Relaxed surfaces of Pr2Ni2I (P63/mmc)

Miller indices refer to the conventional cell with roughly a = 4.1 Å, c = 17.2 Å. A slab's termination, or an adsorbate's site, needn't be the most stable one. Unless it was free, the lattice is the bulk crystal's, which may come from another functional.

A (0001) slab (2 I, 4 Ni and 4 Pr atoms, net moment 0.6 μB), relaxed in r2SCAN with the first 4 atoms held:
10
Lattice="4.0795 0 0 -2.0398 3.533 0 0 0 30.624" pbc="T T F"
I 0 0 14.023
Pr 0 2.355 16.6
Ni 0 0 18.434
Ni 2.04 1.178 18.434
Pr 2.04 1.178 7.872
Ni 0 0 9.589
Ni 0 2.355 9.608
Pr 2.04 1.178 11.466
Pr 0 2.355 20.415
I 0 0 22.657

A (10-13) slab (8 I, 16 Ni and 16 Pr atoms, net moment 0.7 μB), relaxed in r2SCAN with the first 17 atoms held:
40
Lattice="4.0795 0 0 2.0398 20.5801 0 0 0 26.9819" pbc="T T F"
Pr 2.04 19.867 11.313
Ni 4.08 17.689 11.378
I 2.04 2.102 11.631
Pr 4.08 4.918 11.949
Ni 2.04 7.096 11.883
Ni 2.04 17.083 12.388
Pr 4.08 14.905 12.453
I 4.08 11.483 13.145
Pr 4.08 8.061 13.837
Ni 2.04 5.883 13.902
Pr 4.08 18.047 14.342
Ni 2.04 15.87 14.407
I 4.08 0.283 14.659
Ni 4.08 5.276 14.912
Pr 2.04 3.098 14.977
Ni 4.08 15.263 15.416
Pr 2.04 13.085 15.482
Pr 4.08 11.239 7.63
Ni 2.04 9.517 8.075
I 4.079 3.984 8.286
Pr 2.04 1.05 8.444
Ni 2.04 19.805 8.569
Pr 2.04 6.734 8.948
Ni 4.08 8.897 8.975
Ni 4.079 18.979 9.396
Pr 2.04 16.845 9.473
I 2.04 13.38 9.615
Ni 4.079 7.667 10.927
Pr 2.04 9.876 10.861
I 2.04 9.655 16.147
Ni 4.08 3.993 16.869
Pr 2.04 6.171 17.08
Pr 2.04 16.165 17.338
Ni 4.079 13.94 17.377
Ni 2.04 3.191 17.716
Pr 4.08 1.362 17.845
I 4.079 18.944 17.96
Ni 2.04 13.161 18.232
Pr 4.079 11.273 18.405
I 4.079 7.867 19.189

A (11-23) slab (12 I, 24 Ni and 24 Pr atoms, net moment 0.4 μB), relaxed in r2SCAN with the first 23 atoms held:
60
Lattice="7.0659 0 0 3.533 18.6722 0 0 0 27.3607" pbc="T T F"
Pr 2.355 1.098 11.634
I 3.533 7.665 11.753
Pr 4.711 14.232 11.872
Ni 4.711 2.83 12.235
Ni 7.066 2.83 12.235
Pr 8.244 10.1 12.598
I 7.066 16.667 12.717
Pr 2.355 4.562 12.836
Ni 3.533 11.832 13.199
Ni 5.888 11.832 13.199
Pr 5.888 0.429 13.561
I 7.066 6.996 13.68
Pr 8.244 13.564 13.799
Ni 1.178 2.161 14.162
Ni 3.533 2.161 14.162
Pr 4.711 9.431 14.525
I 3.533 15.998 14.644
Pr 5.888 3.893 14.763
Ni 2.355 11.163 15.126
Ni 7.066 11.163 15.126
Pr 5.888 18.433 15.488
I 3.533 6.328 15.607
Pr 4.711 12.895 15.726
I 3.413 9.155 7.773
Pr 2.408 2.653 8.035
Ni 4.721 4.288 8.472
Ni 7.06 4.269 8.51
I 7.135 18.247 8.585
Pr 8.339 11.48 8.895
Pr 2.418 6.062 8.988
Ni 5.934 13.188 9.43
Ni 3.605 13.215 9.463
I 7.045 8.441 9.73
Pr 5.881 1.864 9.753
Pr 8.254 14.892 10.019
Ni 1.182 3.596 10.371
Ni 3.59 3.615 10.379
Pr 4.706 10.791 10.565
I 3.532 17.396 10.674
Pr 5.943 5.357 10.841
Ni 2.376 12.511 11.298
Ni 7.049 12.515 11.318
Ni 7.086 1.451 16.039
Ni 4.68 1.435 16.063
Pr 8.241 8.728 16.519
Pr 2.317 3.16 16.682
I 7.053 15.276 16.676
Ni 3.493 10.46 17.005
Ni 5.924 10.471 17.036
Pr 9.407 17.716 17.344
Pr 8.275 12.201 17.651
Ni 3.438 0.812 17.908
I 7.051 5.523 17.911
Ni 1.104 0.789 17.96
Pr 4.791 8.189 18.259
Pr 5.856 2.381 18.429
I 3.468 14.515 18.793
Ni 7.175 9.888 18.899
Ni 2.438 9.822 18.955
Pr 4.704 11.473 19.396

A (11-20) slab (12 I, 24 Ni and 24 Pr atoms, net moment 0.7 μB), relaxed in r2SCAN:
60
Lattice="7.0659 0 0 0 17.641 0 0 0 25.7588" pbc="T T F"
I 3.533 0 7.541
I 3.533 8.82 7.541
Pr 5.734 2.658 7.925
Ni 1.029 4.41 7.854
Ni 3.36 4.41 7.874
Pr 5.734 6.162 7.925
Pr 1.331 11.479 7.925
Ni 3.706 13.231 7.874
Ni 6.037 13.231 7.854
Pr 1.331 14.982 7.925
I 0 0 9.638
I 0 8.82 9.638
Pr 2.318 2.567 9.733
Pr 2.318 6.254 9.733
Pr 4.748 11.387 9.733
Pr 4.748 15.074 9.733
Ni 4.632 4.41 9.858
Ni 7.05 4.41 9.9
Ni 0.016 13.231 9.9
Ni 2.434 13.231 9.858
I 3.533 0 11.835
I 3.533 8.82 11.835
Pr 5.873 2.57 11.881
Ni 1.214 4.41 11.863
Ni 3.52 4.41 11.891
Pr 5.873 6.25 11.881
Pr 1.193 11.391 11.881
Ni 3.546 13.231 11.891
Ni 5.852 13.231 11.863
Pr 1.193 15.071 11.881
I 0 0 13.924
Pr 2.34 2.57 13.878
Ni 4.747 4.41 13.895
Ni 7.053 4.41 13.868
Pr 2.34 6.25 13.878
I 0 8.82 13.924
Pr 4.726 11.391 13.878
Ni 0.013 13.231 13.868
Ni 2.319 13.231 13.895
Pr 4.726 15.071 13.878
Ni 1.099 4.41 15.901
Ni 3.517 4.41 15.859
Ni 3.549 13.231 15.859
Ni 5.967 13.231 15.901
Pr 5.851 2.567 16.025
Pr 5.851 6.254 16.025
Pr 1.215 11.387 16.025
Pr 1.215 15.074 16.025
I 3.533 0 16.121
I 3.533 8.82 16.121
Pr 2.202 2.658 17.834
Pr 2.202 6.162 17.834
Pr 4.864 11.479 17.834
Pr 4.864 14.982 17.834
Ni 4.562 4.41 17.905
Ni 6.893 4.41 17.884
Ni 0.173 13.231 17.884
Ni 2.504 13.231 17.905
I 0 0 18.218
I 0 8.82 18.218

A (0001) slab (4 I, 8 Ni and 8 Pr atoms, net moment 1 μB), relaxed in r2SCAN:
20
Lattice="4.0795 0 0 0 7.0659 0 0 0 33.201" pbc="T T F"
I 0 6.801 7.956
Pr 2.04 5.634 10.338
Pr 0 1.968 10.417
Ni 2.04 3.404 12.135
Ni 2.04 1.051 12.216
Ni 0 4.574 12.176
Ni 0 6.908 12.251
Pr 0 2.426 14.025
Pr 2.04 5.933 14.034
I 0 0.005 16.604
I 2.04 3.528 16.597
Pr 2.04 1.107 19.176
Pr 0 4.666 19.167
Ni 2.04 3.691 20.95
Ni 0 2.482 20.985
Ni 2.04 6.025 21.025
Ni 0 0.129 21.066
Pr 2.04 1.565 22.784
Pr 0 4.965 22.863
I 2.04 3.797 25.245

A (11-22) slab (12 I, 24 Ni and 24 Pr atoms), relaxed in r2SCAN:
60
Lattice="7.0659 0 0 0 18.1065 0 0 0 27.4839" pbc="T T F"
I 6.948 8.743 7.624
Pr 4.789 11.135 8.522
Pr 5.896 2.406 8.623
Ni 2.459 12.912 8.827
Ni 1.169 4.058 8.868
Ni 3.508 4.053 8.894
Ni 0.13 12.905 8.858
Pr 5.949 5.861 9.168
Pr 4.828 14.571 9.281
I 7.008 17.405 9.326
I 3.493 8.251 9.675
Pr 1.152 10.659 10.259
Pr 2.328 1.804 10.406
Ni 4.685 3.578 10.836
Ni 3.49 12.449 10.831
Ni 5.921 12.43 10.776
Ni 0.055 3.574 10.851
Pr 2.397 5.357 11.1
Pr 1.192 14.24 11.084
I 3.507 16.823 11.495
I 7.025 7.733 11.795
Pr 5.88 1.183 12.37
Pr 4.658 10.183 12.357
Ni 1.207 2.965 12.781
Ni 3.528 2.978 12.778
Ni 2.265 11.971 12.752
Ni 7.024 11.962 12.771
Pr 5.897 4.771 13.132
Pr 4.685 13.76 13.142
I 7.036 16.273 13.618
I 3.503 7.21 13.865
Pr 1.152 9.723 14.341
Pr 2.364 0.606 14.351
Ni 4.74 2.411 14.703
Ni 7.061 2.399 14.706
Ni 3.491 11.521 14.713
Ni 5.798 11.512 14.732
Pr 2.348 4.194 15.114
Pr 1.125 13.301 15.127
I 3.492 15.75 15.689
I 7.04 6.66 15.989
Pr 5.93 0.019 16.384
Pr 4.725 9.243 16.4
Ni 1.152 1.798 16.648
Ni 3.588 1.803 16.632
Ni 7.023 11.034 16.653
Ni 2.388 11.053 16.707
Pr 5.861 3.573 17.078
Pr 4.685 12.824 17.225
I 7.026 15.232 17.809
I 3.475 6.078 18.158
Pr 1.295 8.912 18.203
Pr 2.416 17.622 18.316
Ni 4.702 1.319 18.616
Ni 7.041 1.324 18.59
Ni 3.663 10.578 18.625
Ni 5.992 10.571 18.657
Pr 2.363 2.971 18.861
Pr 1.257 12.348 18.962
I 3.415 14.741 19.86

A (11-22) slab (12 I, 24 Ni and 24 Pr atoms, net moment 0.5 μB), relaxed in r2SCAN with the first 24 atoms held:
60
Lattice="7.0659 0 0 0 18.1065 0 0 0 26.9032" pbc="T T F"
I 3.533 7.215 11.174
I 0 16.268 11.174
Pr 2.355 0.672 11.755
Pr 1.178 9.726 11.755
Ni 0 2.459 12.168
Ni 4.711 2.459 12.168
Ni 3.533 11.512 12.168
Ni 5.888 11.512 12.168
Pr 2.355 4.245 12.581
Pr 1.178 13.298 12.581
I 0 6.755 13.161
I 3.533 15.809 13.161
Pr 5.888 0.213 13.742
Pr 4.711 9.266 13.742
Ni 1.178 1.999 14.155
Ni 3.533 1.999 14.155
Ni 0 11.052 14.155
Ni 2.355 11.052 14.155
Pr 5.888 3.785 14.568
Pr 4.711 12.838 14.568
I 3.533 6.296 15.149
I 0 15.349 15.149
Pr 1.178 8.807 15.729
Pr 2.355 17.86 15.729
Pr 2.312 1.741 7.936
Pr 1.221 10.794 7.936
Ni 4.601 3.404 8.214
Ni 5.998 12.457 8.214
Ni 6.932 3.361 8.278
Ni 3.667 12.414 8.278
Pr 2.273 5.103 8.745
Pr 1.26 14.156 8.745
I 0.004 7.761 8.796
I 3.529 16.815 8.796
Pr 5.848 1.197 9.755
Pr 4.751 10.25 9.755
Ni 3.566 2.947 10.224
Ni 1.131 2.95 10.189
Ni 2.402 12.004 10.189
Ni 7.033 12 10.224
Pr 5.888 4.742 10.532
Pr 4.711 13.795 10.532
Ni 0.017 1.519 16.099
Ni 4.693 1.52 16.114
Ni 3.516 10.572 16.099
Ni 5.906 10.573 16.114
Pr 2.36 3.319 16.659
Pr 1.173 12.372 16.659
I 0.033 5.779 17.208
I 3.5 14.832 17.208
Pr 4.701 8.296 17.679
Pr 5.898 17.349 17.679
Ni 1.14 1.04 18.037
Ni 3.47 1.014 18.011
Ni 0.063 10.067 18.011
Ni 2.393 10.093 18.037
Pr 5.8 2.812 18.38
Pr 4.799 11.865 18.38
I 3.679 5.27 19.215
I 6.92 14.323 19.215

A (10-11) slab (12 I, 24 Ni and 24 Pr atoms, net moment 2.5 μB), relaxed in r2SCAN:
60
Lattice="8.159 0 0 2.0398 17.9913 0 0 0 25.9525" pbc="T T F"
I 8.153 8.275 7.516
Pr 2.062 14.736 7.994
Pr 6.099 14.74 7.99
Pr 1.996 5.728 8.608
Pr 6.161 5.724 8.616
Ni 4.08 13.181 8.881
Ni 8.16 13.238 8.85
I 8.16 17.247 9.249
I 4.079 17.252 9.255
Ni 4.085 4.172 9.47
Ni 8.154 4.23 9.476
Ni 2.03 12.807 9.91
Ni 6.13 12.81 9.908
Pr 8.159 10.792 10.213
Pr 4.082 10.833 10.417
Ni 2.056 3.69 10.489
Ni 6.105 3.686 10.524
Pr 8.156 1.732 10.849
Pr 4.085 1.691 10.877
I 6.095 7.949 11.076
I 2.067 7.957 11.061
Pr 4.082 14.32 11.525
Pr 8.156 14.307 11.509
Pr 4.078 5.224 12.112
Pr 8.156 5.222 12.139
Ni 2.043 12.282 12.144
Ni 6.119 12.275 12.143
Ni 2.046 3.183 12.715
Ni 6.11 3.205 12.762
I 2.034 16.612 12.966
I 6.125 16.595 12.987
Ni 4.073 12.033 13.237
Ni 8.168 12.011 13.191
Ni 4.076 2.934 13.808
Ni 8.159 2.941 13.81
Pr 2.041 9.992 13.84
Pr 6.122 9.995 13.814
Pr 2.037 0.896 14.428
Pr 6.122 0.91 14.444
I 4.052 7.259 14.892
I 8.184 7.267 14.876
Pr 2.034 13.525 15.076
Pr 6.122 13.484 15.103
Ni 8.174 11.53 15.428
Pr 2.038 4.383 15.535
Ni 4.064 11.526 15.464
Pr 6.119 4.424 15.74
Ni 4.089 2.409 16.042
Ni 8.148 2.407 16.045
Ni 2.034 11.044 16.482
Ni 6.125 10.986 16.476
I 4.08 15.956 16.697
I 8.158 15.961 16.704
Ni 2.039 2.035 17.072
Ni 6.119 1.978 17.102
Pr 4.123 9.488 17.344
Pr 8.117 9.492 17.337
Pr 4.058 0.48 17.959
Pr 8.179 0.476 17.963
I 6.126 6.941 18.436

A (10-12) slab (8 I, 16 Ni and 16 Pr atoms, net moment 0.9 μB), relaxed in r2SCAN with the first 15 atoms held:
40
Lattice="4.0795 0 0 0 19.0035 0 0 0 27.997" pbc="T T F"
I 0 5.561 11.606
I 2.04 15.063 11.606
Pr 2.04 2.731 11.741
Ni 0 0.591 12.153
Pr 2.04 11.795 12.835
Ni 2.04 0.153 13.246
Ni 0 9.655 13.246
Pr 0 17.017 13.658
Ni 2.04 9.217 14.339
Pr 0 7.077 14.751
I 2.04 4.247 14.886
I 0 13.749 14.886
Pr 0 1.417 15.021
Ni 2.04 18.281 15.433
Pr 0 10.481 16.114
Ni 2.04 11.853 8.029
I 2.04 6.94 8.087
I 0 16.486 8.302
Pr 0 9.791 8.368
Pr 0 4.001 8.629
Ni 2.04 2.214 9.055
Pr 0 13.269 9.405
Ni 0 1.564 10.021
Ni 2.04 11.001 10.106
Pr 2.04 18.372 10.174
Ni 0 10.56 11.094
Pr 2.04 8.372 11.49
Ni 2.04 8.327 16.487
Ni 0 17.841 16.459
Pr 2.04 15.668 16.876
Ni 0 7.881 17.504
Pr 2.04 5.663 18.065
Pr 2.04 0.062 18.265
I 0 2.832 18.43
Ni 0 16.917 18.571
I 2.04 12.401 18.653
Pr 2.04 8.994 19.258
Ni 0 7.004 19.595
Ni 2.04 16.465 19.563
Pr 0 14.818 20.268

A (10-10) slab (6 I, 12 Ni and 12 Pr atoms, net moment 2.4 μB), relaxed in r2SCAN:
30
Lattice="4.0795 0 0 0 17.641 0 0 0 27.3365" pbc="T T F"
Ni 2.04 13.231 8.035
Pr 0 11.45 9.068
Pr 0 15.011 9.068
I 2.04 0.043 9.884
I 2.04 8.778 9.884
Ni 2.04 4.41 10.327
Ni 2.04 13.231 10.295
Pr 0 2.6 11.258
Pr 0 6.22 11.258
Ni 0 13.231 11.38
Pr 2.04 11.354 12.522
Pr 2.04 15.108 12.522
Ni 2.04 4.41 12.579
Ni 0 4.41 13.642
I 0 0 13.668
I 0 8.82 13.668
Ni 0 13.231 13.695
Pr 2.04 2.533 14.815
Pr 2.04 6.287 14.815
Ni 2.04 13.231 14.758
Ni 0 4.41 15.957
Pr 0 11.421 16.079
Pr 0 15.041 16.079
Ni 2.04 4.41 17.042
Ni 2.04 13.231 17.01
I 2.04 8.863 17.453
I 2.04 17.598 17.453
Pr 0 2.63 18.268
Pr 0 6.191 18.268
Ni 2.04 4.41 19.301

A (11-21) slab (12 I, 24 Ni and 24 Pr atoms, net moment 0.6 μB), relaxed in r2SCAN with the first 22 atoms held:
60
Lattice="7.0659 0 0 3.533 17.7585 0 0 0 27.4215" pbc="T T F"
I 3.533 17.29 11.537
Pr 2.355 2.091 11.833
Ni 4.711 3.912 12.043
Ni 7.066 3.912 12.043
Pr 2.355 5.734 12.254
I 7.066 8.294 12.55
Pr 4.711 10.853 12.846
Ni 7.066 12.675 13.056
Ni 9.421 12.675 13.056
Pr 4.711 14.496 13.267
I 7.066 17.056 13.563
Pr 5.888 1.857 13.859
Ni 1.178 3.678 14.069
Ni 3.533 3.678 14.069
Pr 5.888 5.499 14.28
I 3.533 8.059 14.576
Pr 8.244 10.619 14.872
Ni 3.533 12.44 15.082
Ni 5.888 12.44 15.082
Pr 8.244 14.261 15.293
I 3.533 16.821 15.589
Pr 2.355 1.623 15.885
Pr 2.3 2.717 7.934
Ni 4.567 4.408 8.014
Ni 6.899 4.35 8.071
I 7.052 8.824 8.24
Pr 2.197 6.159 8.299
Pr 4.833 11.408 8.913
Ni 9.517 13.158 9.043
Ni 7.191 13.167 9.084
I 7.05 17.554 9.126
Pr 4.786 14.877 9.367
Pr 5.836 2.391 9.803
Ni 1.112 4.195 10.018
Ni 3.544 4.196 10.065
Pr 5.865 6.021 10.126
I 3.523 8.566 10.327
Pr 8.252 11.095 10.714
Ni 5.934 12.902 11.042
Ni 3.508 12.896 11.066
Pr 8.251 14.734 11.187
Ni 4.687 3.41 16.068
Ni 7.077 3.431 16.055
Pr 2.344 5.244 16.397
I 7.068 7.792 16.801
Pr 4.73 10.376 16.986
Ni 7.057 12.21 17.061
Ni 9.473 12.237 17.094
Pr 4.72 14.066 17.427
I 7.042 16.563 17.695
Pr 5.91 1.322 17.887
Ni 3.452 3.122 18.013
Ni 1.118 3.16 18.045
Pr 5.761 4.89 18.196
I 3.54 7.551 18.843
Pr 8.382 10.272 18.804
Ni 3.67 12.005 19.051
Ni 5.994 11.998 19.077
Pr 8.349 13.811 19.201
I 3.416 16.319 19.766

A (10-12) slab (8 I, 16 Ni and 16 Pr atoms, net moment 1.7 μB), relaxed in r2SCAN:
40
Lattice="4.0795 0 0 0 19.0035 0 0 0 28.6786" pbc="T T F"
Ni 0 4.119 8.021
Pr 2.04 2.118 8.427
Ni 0 13.202 9.089
I 0 8.369 9.159
I 2.04 17.9 9.287
Pr 2.04 5.504 9.481
Pr 2.04 11.152 9.463
Ni 0 3.315 10.142
Pr 2.04 14.582 10.461
Ni 2.04 2.875 11.179
Ni 0 12.375 11.192
Pr 0 0.645 11.534
Ni 2.04 11.945 12.194
I 2.04 6.931 12.611
Pr 0 9.73 12.603
I 0 16.393 12.64
Pr 0 4.124 12.839
Ni 2.04 1.904 13.3
Pr 0 13.208 13.886
Ni 2.04 10.999 14.327
Ni 0 1.437 14.352
Pr 2.04 18.23 14.792
Ni 0 10.531 15.379
Pr 2.04 8.312 15.84
I 2.04 15.046 16.039
Pr 2.04 2.705 16.076
I 0 5.505 16.068
Ni 0 0.49 16.485
Pr 2.04 11.79 17.145
Ni 2.04 0.06 17.487
Ni 0 9.56 17.499
Pr 0 16.857 18.218
Ni 2.04 9.121 18.537
Pr 0 1.284 19.215
Pr 0 6.931 19.198
I 0 13.538 19.392
I 2.04 4.066 19.519
Ni 2.04 18.237 19.589
Pr 0 10.317 20.252
Ni 2.04 8.316 20.658
